Relaxed structures: Fd-3m ZnGa2O4(100) on C2/m Al2O3(100)

1 cell of ZnGa2O4(100) on 2 of Al2O3(100), with [01-1] along [001]; the film is strained by −1.3% and −4.7% in the plane and +3.7% along its normal. The learned potential PET-MAD placed the film on the substrate, for up to three pairs of terminations. DFT then relaxed up to 6 Å on each side of the interface, with the rest of the substrate held and the rest of the film rigid, and the same atoms of each slab alone.

The interface (32 Al, 18 Ga, 84 O and 9 Zn atoms), relaxed in r2SCAN+rVV10:
143
Lattice="0 5.6097 0 -5.8057 0 0 0 0 56" pbc="T T F"
O -4.354 1.139 6.57
O -1.451 1.139 6.57
O -4.355 4.311 6.595
O -1.452 4.311 6.595
Al -2.902 5.534 6.829
Al 0 5.534 6.829
Al -4.354 2.719 7.408
Al -1.451 2.719 7.408
O -5.805 2.703 8.424
O -2.902 2.703 8.424
O -5.805 5.559 8.647
O -2.902 5.559 8.647
Al -4.354 5.522 9.614
Al -1.451 5.522 9.614
Al -5.805 2.798 10.305
Al -2.902 2.798 10.305
O -4.354 3.965 10.398
O -1.451 3.965 10.398
O -4.353 1.454 10.503
O -1.451 1.454 10.503
O -2.903 2.636 12.251
O 0 2.636 12.251
O -2.903 0.106 12.379
O 0 0.106 12.379
Al -4.354 1.284 12.421
Al -1.451 1.284 12.421
Al -2.903 4.162 13.189
Al 0 4.162 13.189
O -4.354 4.113 14.171
O -1.451 4.113 14.171
O -4.354 1.406 14.28
O -1.451 1.406 14.28
Al -2.903 1.357 15.262
Al 0 1.357 15.262
Al -4.354 4.235 16.03
Al -1.451 4.235 16.03
O -2.903 5.413 16.072
O 0 5.413 16.072
O -2.903 2.883 16.2
O 0 2.883 16.2
O -4.354 4.061 17.953
O -1.451 4.061 17.953
O -4.354 1.531 18.081
O -1.451 1.531 18.081
Al -2.903 2.709 18.123
Al 0 2.709 18.123
Al -4.354 5.587 18.891
Al -1.451 5.587 18.891
O -2.903 5.538 19.873
O 0 5.538 19.873
O -2.903 2.831 19.982
O 0 2.831 19.982
Al -4.354 2.782 20.963
Al -1.451 2.782 20.963
Al -2.903 0.05 21.731
Al 0 0.05 21.731
O -4.354 1.228 21.773
O -1.451 1.228 21.773
O -4.354 4.308 21.901
O -1.451 4.308 21.901
O -5.798 5.489 23.66
O -2.912 5.485 23.657
O -5.8 2.969 23.79
O -2.913 2.963 23.779
Al -4.354 4.144 23.841
Al -1.456 4.134 23.831
Al -5.779 1.41 24.582
Al -2.931 1.408 24.577
O -1.453 1.363 25.504
O -4.354 1.369 25.601
O -1.465 4.25 25.694
O -4.355 4.255 25.728
Al -0.021 4.161 26.676
Al -2.896 4.269 26.726
Al -1.501 1.467 27.286
Al -4.313 1.474 27.541
O -0.04 2.591 27.468
O -2.856 0.216 27.566
O -2.884 2.704 27.561
O -0.042 0.08 27.656
O -4.506 1.29 29.434
Ga -5.618 5.494 29.626
O -0.854 4.09 29.835
Zn -4.225 2.289 30.979
Ga -1.312 4.17 31.638
O -5.712 0.085 31.685
O -2.569 5.609 31.762
O -2.637 2.753 31.964
Ga -1.304 1.304 32.139
O -5.773 2.76 32.073
Zn -4.137 0.02 32.903
O -1.304 4.141 33.881
O -1.309 1.535 34.018
Ga -5.656 2.875 34.049
Ga -2.749 2.879 34.052
O -4.194 1.546 34.166
O -4.201 4.172 34.176
Zn -1.301 5.582 35.169
O -5.553 2.858 36.058
O -2.851 2.858 36.058
Ga -4.202 1.455 36.199
Ga -4.202 4.26 36.199
O -5.553 0.053 36.339
O -2.851 0.053 36.339
Zn -1.299 2.858 37.247
O -4.202 1.364 38.221
O -4.202 4.352 38.221
Ga -5.654 0.053 38.356
Ga -2.751 0.053 38.356
O -1.299 1.364 38.49
O -1.299 4.351 38.49
Zn -4.202 2.858 39.464
O -5.754 0.053 40.373
O -2.65 0.053 40.373
Ga -1.299 1.455 40.513
Ga -1.299 4.26 40.513
O -5.754 2.858 40.653
O -2.65 2.858 40.653
Zn -4.202 0.053 41.561
O -1.299 1.547 42.535
O -1.299 4.169 42.536
Ga -5.653 2.858 42.67
Ga -2.751 2.858 42.67
O -4.202 1.546 42.804
O -4.202 4.169 42.804
Zn -1.365 0.052 43.768
O -5.543 2.846 44.684
O -2.854 2.86 44.688
Ga -4.168 1.462 44.826
Ga -4.215 4.281 44.811
O -5.572 0.122 44.897
O -2.875 0.063 44.997
Zn -1.301 2.705 45.848
O -4.331 4.373 46.746
Ga -5.749 0.128 46.818
O -1.22 4.309 47.001
O -4.238 1.328 47.053
O -1.408 1.271 47.207
Ga -2.822 5.535 47.18
Zn -4.329 3.009 48.19
Ga -1.356 3.569 48.794
O -2.944 4.343 48.897
O -5.72 2.928 49.451

The strained slab of Fd-3m ZnGa2O4(100) alone (18 Ga, 36 O and 9 Zn atoms), relaxed in r2SCAN+rVV10:
63
Lattice="0 5.6097 0 -5.8057 0 0 0 0 33.6" pbc="T T F"
O -4.524 1.302 6.77
O -0.772 4.192 7.14
Ga -5.505 5.563 7.194
Zn -4.231 2.304 8.302
Ga -1.318 4.153 8.959
O -2.57 5.59 9.126
O -5.721 0.052 9.157
O -2.647 2.756 9.31
O -5.8 2.753 9.426
Ga -1.325 1.298 9.526
Zn -4.109 0.026 10.311
O -1.318 4.135 11.277
O -1.328 1.535 11.398
Ga -5.672 2.881 11.423
Ga -2.757 2.887 11.442
O -4.203 1.558 11.545
O -4.213 4.17 11.563
Zn -1.312 5.581 12.555
O -5.566 2.858 13.443
O -2.864 2.858 13.443
Ga -4.215 1.456 13.584
Ga -4.215 4.26 13.583
O -5.566 0.053 13.724
O -2.864 0.053 13.724
Zn -1.312 2.858 14.632
O -4.215 1.364 15.606
O -4.215 4.352 15.606
Ga -5.667 0.053 15.741
Ga -2.763 0.053 15.741
O -1.312 1.364 15.875
O -1.312 4.351 15.875
Zn -4.215 2.858 16.849
O -5.767 0.053 17.758
O -2.663 0.053 17.758
Ga -1.312 1.455 17.898
Ga -1.312 4.26 17.898
O -5.767 2.858 18.038
O -2.663 2.858 18.038
Zn -4.215 0.053 18.946
O -1.312 1.547 19.92
O -1.312 4.169 19.921
Ga -5.666 2.858 20.055
Ga -2.764 2.858 20.055
O -4.215 1.547 20.189
O -4.215 4.169 20.189
Zn -1.378 0.052 21.153
O -5.556 2.846 22.069
O -2.867 2.86 22.073
Ga -4.181 1.462 22.211
Ga -4.228 4.281 22.195
O -5.584 0.122 22.282
O -2.888 0.063 22.382
Zn -1.314 2.705 23.233
O -4.344 4.373 24.131
Ga -5.762 0.128 24.203
O -4.251 1.329 24.438
O -1.233 4.309 24.386
O -1.421 1.271 24.592
Ga -2.834 5.535 24.565
Zn -4.342 3.01 25.575
Ga -1.369 3.569 26.179
O -2.957 4.344 26.282
O -5.733 2.928 26.836

The interface (32 Al, 18 Ga, 84 O and 9 Zn atoms), relaxed in r2SCAN+rVV10:
143
Lattice="0 5.6097 0 -5.8057 0 0 0 0 56" pbc="T T F"
O -4.354 1.139 6.702
O -1.451 1.139 6.702
O -4.355 4.311 6.727
O -1.452 4.311 6.727
Al -2.902 5.534 6.961
Al 0 5.534 6.961
Al -4.354 2.719 7.541
Al -1.451 2.719 7.541
O -5.805 2.703 8.556
O -2.902 2.703 8.556
O -5.805 5.559 8.78
O -2.902 5.559 8.78
Al -4.354 5.522 9.746
Al -1.451 5.522 9.746
Al -5.805 2.798 10.437
Al -2.902 2.798 10.437
O -4.354 3.965 10.53
O -1.451 3.965 10.53
O -4.353 1.454 10.635
O -1.451 1.454 10.635
O -2.903 2.636 12.383
O 0 2.636 12.383
O -2.903 0.106 12.512
O 0 0.106 12.512
Al -4.354 1.284 12.553
Al -1.451 1.284 12.553
Al -2.903 4.162 13.322
Al 0 4.162 13.322
O -4.354 4.113 14.303
O -1.451 4.113 14.303
O -4.354 1.406 14.412
O -1.451 1.406 14.412
Al -2.903 1.357 15.394
Al 0 1.357 15.394
Al -4.354 4.235 16.162
Al -1.451 4.235 16.162
O -2.903 5.413 16.204
O 0 5.413 16.204
O -2.903 2.883 16.332
O 0 2.883 16.332
O -4.354 4.061 18.085
O -1.451 4.061 18.085
O -4.354 1.531 18.213
O -1.451 1.531 18.213
Al -2.903 2.709 18.255
Al 0 2.709 18.255
Al -4.354 5.587 19.023
Al -1.451 5.587 19.023
O -2.903 5.538 20.005
O 0 5.538 20.005
O -2.903 2.831 20.114
O 0 2.831 20.114
Al -4.354 2.782 21.096
Al -1.451 2.782 21.096
Al -2.903 0.05 21.864
Al 0 0.05 21.864
O -4.354 1.228 21.906
O -1.451 1.228 21.906
O -4.354 4.308 22.034
O -1.451 4.308 22.034
O -5.786 5.487 23.786
O -2.916 5.487 23.794
O -5.794 2.972 23.918
O -2.912 2.965 23.92
Al -4.353 4.146 23.98
Al -1.454 4.136 23.965
Al -5.754 1.411 24.699
Al -2.909 1.409 24.718
O -1.417 1.343 25.621
O -4.342 1.391 25.74
O -1.469 4.259 25.811
O -4.38 4.254 25.889
Al -0.052 4.119 26.825
Al -2.901 4.3 26.865
Al -1.456 1.394 27.405
O -2.89 0.262 27.636
O -0.021 2.537 27.605
O -2.741 2.722 27.634
Al -4.189 1.623 27.663
O -0.276 5.538 27.926
O -4.399 1.359 29.471
O -4.099 4.063 29.587
Ga -5.192 5.399 29.604
Zn -4.512 2.704 30.733
O -0.314 5.475 31.427
O -2.879 5.504 31.772
Ga -1.634 1.238 31.916
O -0.339 2.68 31.888
Ga -1.673 4.116 31.878
O -2.93 2.666 31.973
Zn -4.53 5.483 32.738
O -1.581 3.99 33.849
O -1.572 1.375 33.87
Ga -0.139 2.688 33.943
Ga -3.061 2.679 33.953
O -4.515 1.36 34.056
O -4.513 4.005 34.056
Zn -1.606 5.48 35.076
O -3.159 2.683 35.954
O -0.055 2.683 35.953
Ga -4.511 1.281 36.094
Ga -4.51 4.085 36.093
O -3.16 5.488 36.234
O -0.055 5.488 36.234
Zn -1.608 2.683 37.142
O -4.511 1.189 38.117
O -4.51 4.177 38.116
Ga -3.059 5.488 38.251
Ga -0.156 5.488 38.251
O -1.608 1.189 38.385
O -1.608 4.177 38.385
Zn -4.51 2.683 39.359
O -2.958 5.488 40.268
O -0.257 5.488 40.268
Ga -1.608 1.28 40.408
Ga -1.608 4.085 40.408
O -2.958 2.683 40.548
O -0.257 2.683 40.548
Zn -4.51 5.488 41.456
O -1.608 1.372 42.43
O -1.608 3.994 42.431
Ga -3.059 2.683 42.565
Ga -0.156 2.683 42.565
O -4.51 1.372 42.699
O -4.511 3.994 42.699
Zn -1.674 5.488 43.667
O -3.163 2.684 44.582
O -0.049 2.67 44.575
Ga -4.478 1.29 44.727
Ga -4.526 4.107 44.706
O -0.072 5.559 44.795
O -3.185 5.5 44.897
Zn -1.611 2.526 45.743
O -4.644 4.197 46.643
Ga -0.258 5.561 46.712
O -4.551 1.157 46.942
O -1.538 4.133 46.895
O -1.725 1.094 47.105
Ga -3.135 5.358 47.07
Zn -4.635 2.834 48.089
Ga -1.67 3.392 48.688
O -3.258 4.161 48.797
O -0.226 2.755 49.341

The strained slab of Fd-3m ZnGa2O4(100) alone (18 Ga, 36 O and 9 Zn atoms), relaxed in r2SCAN+rVV10:
63
Lattice="0 5.6097 0 -5.8057 0 0 0 0 33.6" pbc="T T F"
O -4.57 1.199 6.79
O -0.326 3.824 7.297
Ga -5.367 5.408 7.348
Zn -4.624 2.531 8.114
Ga -1.449 3.99 9.032
O -2.779 5.372 9.05
O -2.878 2.625 9.222
O -0.158 5.537 9.201
Ga -1.616 1.158 9.479
O -0.232 2.558 9.506
Zn -4.304 5.492 10.307
O -1.56 3.973 11.27
O -1.612 1.361 11.374
Ga -3.01 2.728 11.419
Ga -0.115 2.69 11.44
O -4.439 1.385 11.552
O -4.455 4.008 11.551
Zn -1.551 5.423 12.546
O -5.803 2.692 13.438
O -3.101 2.692 13.438
Ga -4.452 1.29 13.578
Ga -4.452 4.094 13.578
O -5.803 5.497 13.719
O -3.102 5.497 13.719
Zn -1.55 2.692 14.627
O -4.452 1.198 15.601
O -4.452 4.186 15.601
Ga -3.001 5.497 15.735
Ga -0.098 5.497 15.736
O -1.55 1.198 15.87
O -1.55 4.186 15.87
Zn -4.452 2.692 16.844
O -2.9 5.497 17.752
O -0.199 5.497 17.752
Ga -1.55 1.29 17.892
Ga -1.55 4.095 17.893
O -2.9 2.692 18.033
O -0.199 2.692 18.033
Zn -4.452 5.497 18.941
O -1.549 1.381 19.915
O -1.55 4.003 19.915
Ga -3.001 2.692 20.05
Ga -0.098 2.692 20.049
O -4.452 1.381 20.184
O -4.452 4.003 20.184
Zn -1.616 5.497 21.152
O -5.796 2.679 22.059
O -3.105 2.693 22.066
Ga -4.42 1.299 22.212
Ga -4.468 4.116 22.191
O -0.014 5.568 22.279
O -3.127 5.509 22.381
Zn -1.553 2.535 23.228
O -4.586 4.206 24.128
Ga -0.2 5.57 24.197
O -4.493 1.165 24.426
O -1.48 4.142 24.38
O -1.666 1.103 24.59
Ga -3.077 5.367 24.554
Zn -4.577 2.843 25.573
Ga -1.612 3.401 26.173
O -3.2 4.17 26.282
O -0.168 2.764 26.826
